Relaxed crystal structures

HfO(C2O4) (I-4m2), relaxed in r2SCAN+rVV10:
{"group": "I-4m2", "cell": {"a": 6.452, "c": 4.305}, "sites": [["Hf", "2a", 0, 0, 0], ["C", "4f", 0, 0.5, 0.0824], ["O", "2b", 0, 0, 0.5], ["O", "8i", 0.3233, 0, 0.0374]]}

HfO(C2O4) (C2/c), relaxed in r2SCAN+rVV10:
{"group": "I2/a", "cell": {"a": 3.937, "b": 9.607, "c": 10.737, "beta": 74.62}, "sites": [["Hf", "4e", 0.25, 0.1399, 0], ["O", "4e", 0.25, 0.92, 0], ["O", "8f", 0.4038, 0.3213, 0.0978], ["O", "8f", 0.0251, 0.1103, 0.2098], ["C", "8f", 0.3593, 0.3117, 0.2173]]}

HfO(C2O4) (P-1), relaxed in r2SCAN+rVV10:
{"group": "P-1", "cell": {"a": 3.67, "b": 3.472, "c": 61.455, "alpha": 90.05, "beta": 89.22, "gamma": 89.64}, "sites": [["Hf", "2i", 0.7453, 0.7505, 0.0203], ["Hf", "2i", 0.2347, 0.2513, 0.0639], ["Hf", "2i", 0.7256, 0.7513, 0.1044], ["Hf", "2i", 0.228, 0.2487, 0.148], ["O", "2i", 0.2573, 0.7501, 0.0045], ["O", "2i", 0.3781, 0.7506, 0.0479], ["O", "2i", 0.2197, 0.7513, 0.0886], ["O", "2i", 0.0567, 0.7531, 0.1322], ["O", "2i", 0.8802, 0.2504, 0.0364], ["O", "2i", 0.7394, 0.2514, 0.0799], ["O", "2i", 0.5697, 0.2524, 0.1205], ["O", "2i", 0.3102, 0.7446, 0.1697], ["O", "2i", 0.7275, 0.3107, 0.1647], ["C", "2i", 0.6004, 0.5943, 0.1795], ["O", "2i", 0.7254, 0.659, 0.1966], ["O", "2i", 0.2192, 0.1599, 0.2237], ["C", "2i", 0.3962, 0.3331, 0.2357], ["O", "2i", 0.5733, 0.5065, 0.2478], ["O", "2i", 1.0656, 1.006, 0.276], ["C", "2i", 0.8804, 0.8307, 0.2877], ["O", "2i", 0.6957, 0.6557, 0.2995], ["O", "2i", 0.1909, 0.1577, 0.3279], ["C", "2i", 0.3708, 0.3335, 0.3397], ["O", "2i", 0.5502, 0.509, 0.3515], ["O", "2i", 1.0419, 1.0075, 0.3799], ["C", "2i", 0.8565, 0.8319, 0.3916], ["O", "2i", 0.6715, 0.6566, 0.4034], ["O", "2i", 0.1663, 0.1579, 0.4319], ["C", "2i", 0.3488, 0.3368, 0.4434], ["O", "2i", 0.5301, 0.5149, 0.455], ["C", "2i", 0.3014, -0.0005, 0.5], ["C", "2i", -0.0003, 0.2996, 0.5]]}

HfO(C2O4) (P-1), relaxed in r2SCAN+rVV10:
{"group": "P-1", "cell": {"a": 3.435, "b": 3.685, "c": 63.985, "alpha": 91.27, "beta": 88.17, "gamma": 90.47}, "sites": [["Hf", "2i", 0.738, 1.111, 0.0219], ["Hf", "2i", 0.216, 0.631, 0.061], ["Hf", "2i", 0.6919, 0.8539, 0.1049], ["Hf", "2i", 0.1686, 0.3721, 0.1444], ["O", "2i", 0.2478, 1.2234, 0.0062], ["O", "2i", 0.2239, 1.1181, 0.0466], ["O", "2i", 0.2016, 0.9607, 0.0895], ["O", "2i", 0.1778, 0.8673, 0.1308], ["O", "2i", 0.73, 0.6244, 0.0363], ["O", "2i", 0.7062, 0.5193, 0.0765], ["O", "2i", 0.6853, 0.3672, 0.1187], ["O", "2i", 0.6602, 0.3727, 0.1599], ["O", "2i", 0.1675, 0.8834, 0.1841], ["C", "2i", 0.3464, 1.0627, 0.1956], ["O", "2i", 0.5168, 0.2402, 0.2074], ["O", "2i", 0.0021, 0.7523, 0.2345], ["C", "2i", 0.8183, 0.5717, 0.2458], ["O", "2i", 0.6345, 0.3909, 0.257], ["O", "2i", 0.1182, 0.9014, 0.2845], ["C", "2i", 0.2888, 0.091, 0.2958], ["O", "2i", 0.4594, 0.2806, 0.307], ["O", "2i", 0.943, 0.791, 0.3345], ["C", "2i", 0.7591, 0.61, 0.3458], ["O", "2i", 0.5752, 0.4289, 0.357], ["O", "2i", 0.0589, 0.9394, 0.3845], ["C", "2i", 0.2297, 0.1291, 0.3958], ["O", "2i", 0.4005, 0.3189, 0.407], ["O", "2i", 0.8848, 0.8296, 0.4346], ["C", "2i", 0.6979, 0.6459, 0.4456], ["O", "2i", 0.5114, 0.463, 0.4566], ["C", "2i", 0.2993, 0.0003, 0.5], ["C", "2i", 0.0006, 0.3018, 0.5]]}

HfO(C2O4) (P-1), no spin, relaxed in r2SCAN+rVV10:
{"group": "P-1", "cell": {"a": 3.67, "b": 3.472, "c": 61.457, "alpha": 90.05, "beta": 89.21, "gamma": 89.64}, "sites": [["Hf", "2i", 0.7453, -0.2495, 0.0203], ["Hf", "2i", 0.2347, 0.2512, 0.0639], ["Hf", "2i", 0.7256, 0.7513, 0.1044], ["Hf", "2i", 0.228, 0.2486, 0.148], ["O", "2i", 0.2573, -0.2499, 0.0045], ["O", "2i", 0.3783, -0.2494, 0.0479], ["O", "2i", 0.2197, 0.7513, 0.0886], ["O", "2i", 0.0565, 0.753, 0.1322], ["O", "2i", 0.8803, 0.2504, 0.0364], ["O", "2i", 0.7395, 0.2514, 0.0798], ["O", "2i", 0.5695, 0.2524, 0.1204], ["O", "2i", 0.7274, 0.3106, 0.1647], ["O", "2i", 0.3102, 0.7445, 0.1697], ["C", "2i", 0.6003, 0.5942, 0.1795], ["O", "2i", 0.7253, 0.6589, 0.1966], ["O", "2i", 0.219, 0.1595, 0.2237], ["C", "2i", 0.3958, 0.3325, 0.2357], ["O", "2i", 0.5726, 0.5056, 0.2478], ["O", "2i", 0.0649, 0.0051, 0.276], ["C", "2i", 0.8797, 0.8297, 0.2877], ["O", "2i", 0.6948, 0.6547, 0.2995], ["O", "2i", 0.1901, 0.1568, 0.3279], ["C", "2i", 0.3699, 0.3326, 0.3396], ["O", "2i", 0.5494, 0.508, 0.3514], ["O", "2i", 0.041, 0.0066, 0.3799], ["C", "2i", 0.8556, 0.831, 0.3916], ["O", "2i", 0.6705, 0.6557, 0.4034], ["O", "2i", 0.1654, 0.1571, 0.4319], ["C", "2i", 0.3479, 0.336, 0.4434], ["O", "2i", 0.5291, 0.5141, 0.455], ["C", "2i", 0.3014, -0.0005, 0.5], ["C", "2i", -0.0003, 0.2996, 0.5]]}

HfO(C2O4) (C2/c), relaxed in r2SCAN+rVV10:
{"group": "I2/a", "cell": {"a": 6.011, "b": 12.433, "c": 8.622, "beta": 58.26}, "sites": [["Hf", "4e", 0.25, 0.0973, 0], ["O", "4a", 0, 0, 0], ["O", "8f", 0.47, 0.241, 0.0169], ["O", "8f", 0.0492, 0.1409, 0.2793], ["C", "8f", 0.3728, 0.2786, 0.1729]]}

HfO(C2O4) (R-3m), relaxed in r2SCAN+rVV10:
{"group": "R-3m", "cell": {"a": 10.503, "c": 24.318}, "sites": [["Hf", "18h", 0.1164, 0.2328, 0.0542], ["O", "18h", -0.0989, -0.1978, 0.034], ["C", "18h", -0.1371, -0.2742, 0.1439], ["C", "18f", 0.5736, 0, 0], ["O", "36i", -0.2224, -0.2308, 0.1278], ["O", "36i", -0.4132, -0.08, 0.035]]}

C3O2 (I-4m2), no spin, relaxed in r2SCAN+rVV10:
{"group": "I-4m2", "cell": {"a": 2.417, "c": 11.943}, "sites": [["C", "2a", 0, 0, 0], ["C", "4f", 0, 0.5, 0.0748], ["O", "4e", 0, 0, 0.3571]]}

HfO(C2O4) (P1), relaxed in r2SCAN+rVV10:
{"group": "P1", "cell": {"a": 3.351, "b": 4.007, "c": 59.353, "alpha": 91.55, "beta": 91.66, "gamma": 90.36}, "sites": [["Hf", "1a", 0.75, 0.11, 0.0234], ["Hf", "1a", 0.2713, 0.6323, 0.0627], ["Hf", "1a", 0.7981, 0.784, 0.1108], ["Hf", "1a", 0.3188, 0.3045, 0.1503], ["Hf", "1a", 0.2234, 0.9627, 0.9755], ["Hf", "1a", 0.7021, 0.4403, 0.9362], ["Hf", "1a", 0.1753, 0.2887, 0.8881], ["Hf", "1a", 0.6546, 0.7682, 0.8486], ["O", "1a", 0.2417, 0.2465, 0.0061], ["O", "1a", 0.2636, 0.1163, 0.049], ["O", "1a", 0.7577, 0.6267, 0.0371], ["O", "1a", 0.7795, 0.4996, 0.0799], ["O", "1a", 0.2899, 0.9129, 0.0938], ["O", "1a", 0.8058, 0.3009, 0.1235], ["O", "1a", 0.3128, 0.7995, 0.1378], ["O", "1a", 0.8284, 0.3047, 0.1678], ["O", "1a", 0.7316, 0.8262, 0.9928], ["O", "1a", 0.7097, 0.9564, 0.9499], ["O", "1a", 0.2157, 0.446, 0.9618], ["O", "1a", 0.1939, 0.5731, 0.919], ["O", "1a", 0.6834, 0.1598, 0.9051], ["O", "1a", 0.1675, 0.7718, 0.8754], ["O", "1a", 0.6606, 0.2732, 0.8611], ["O", "1a", 0.145, 0.768, 0.8311], ["O", "1a", 0.3662, 0.8184, 0.1934], ["C", "1a", 0.5463, -0.0042, 0.2059], ["O", "1a", 0.7204, 0.1721, 0.2185], ["O", "1a", 0.2404, 0.686, 0.2463], ["C", "1a", 1.0805, 0.5047, 0.258], ["O", "1a", 0.9206, 0.3233, 0.2698], ["O", "1a", 0.435, 0.8346, 0.2983], ["C", "1a", 0.6075, 0.0263, 0.3099], ["O", "1a", 0.78, 0.218, 0.3216], ["O", "1a", 0.295, 0.7295, 0.3502], ["C", "1a", 1.1345, 0.5471, 0.3618], ["O", "1a", 0.9741, 0.3648, 0.3735], ["O", "1a", 0.4895, 0.8765, 0.402], ["C", "1a", 0.6644, 0.0662, 0.4137], ["O", "1a", 0.8398, 0.2552, 0.4255], ["O", "1a", 0.6073, 0.2543, 0.8055], ["C", "1a", 0.4273, 1.0769, 0.7931], ["O", "1a", 0.2533, 0.9005, 0.7804], ["O", "1a", 0.7334, 0.3866, 0.7527], ["C", "1a", -0.1066, 0.5678, 0.7409], ["O", "1a", 0.0533, 0.7492, 0.7291], ["O", "1a", 0.5393, 0.2379, 0.7007], ["C", "1a", 0.3668, 1.0461, 0.689], ["O", "1a", 0.1944, 0.8543, 0.6773], ["O", "1a", 0.6797, 0.3428, 0.6488], ["C", "1a", -0.1598, 0.5251, 0.6371], ["O", "1a", 0.0007, 0.7074, 0.6254], ["O", "1a", 0.4855, 0.1956, 0.597], ["C", "1a", 0.3105, 1.0063, 0.5852], ["O", "1a", 0.1348, 0.8175, 0.5735], ["C", "1a", 0.9125, 0.3524, 0.5092], ["C", "1a", 0.9257, 0.6939, 0.5087], ["O", "1a", 0.8031, 0.8467, 0.5271], ["C", "1a", 0.7629, 0.1893, 0.5286], ["O", "1a", 0.6009, 0.3032, 0.5447], ["C", "1a", 0.0608, 0.8454, 0.4896], ["C", "1a", 0.0481, 0.1871, 0.49], ["O", "1a", 0.1717, 0.3264, 0.4716], ["C", "1a", 0.2102, 0.6683, 0.4701], ["O", "1a", 0.3715, 0.7709, 0.454]]}

HfO(C2O4) (Pnna), relaxed in r2SCAN+rVV10:
{"group": "Pnna", "cell": {"a": 9.607, "b": 3.937, "c": 9.971}, "sites": [["Hf", "4d", 0.3911, 0.25, 0.25], ["O", "4d", 0.1695, 0.25, 0.25], ["O", "8e", 0.5764, 0.4822, 0.344], ["O", "8e", 0.3601, 0.2358, 0.4686], ["C", "8e", 0.5633, 0.5707, 0.4635]]}

Hf2CO4 (C2/m), no spin, relaxed in r2SCAN+rVV10:
{"group": "C2/m", "cell": {"a": 51.975, "b": 3.425, "c": 3.69, "beta": 93.05}, "sites": [["Hf", "4i", 0.0721, 0, 0.5537], ["Hf", "4i", 0.1749, 0, 0.3377], ["Hf", "4i", 0.277, 0, 0.1212], ["Hf", "4i", 0.3793, 0, 0.9063], ["C", "4g", 0, 0.299, 0], ["C", "4i", 0, 0, 0.3016], ["O", "4i", 0.0887, 0, 0.0658], ["O", "4i", 0.1398, 0, 0.9939], ["O", "4i", 0.1926, 0, 0.8583], ["O", "4i", 0.2423, 0, 0.7731], ["O", "4i", 0.2947, 0, 0.6423], ["O", "4i", 0.3443, 0, 0.5575], ["O", "4i", 0.3962, 0, 0.4271], ["O", "4i", 0.4471, 0, 0.4606]]}

HfO(C2O4) (Pnma), relaxed in r2SCAN+rVV10:
{"group": "Pnma", "cell": {"a": 5.718, "b": 10.725, "c": 5.157}, "sites": [["Hf", "4c", 0.2354, 0.25, 0.0132], ["C", "8d", 0.0961, 0.5235, 0.0891], ["O", "4c", 0.0377, 0.25, 0.3214], ["O", "8d", 0.0733, 0.634, 0.1739], ["O", "8d", 0.2411, 0.5498, 0.6349]]}
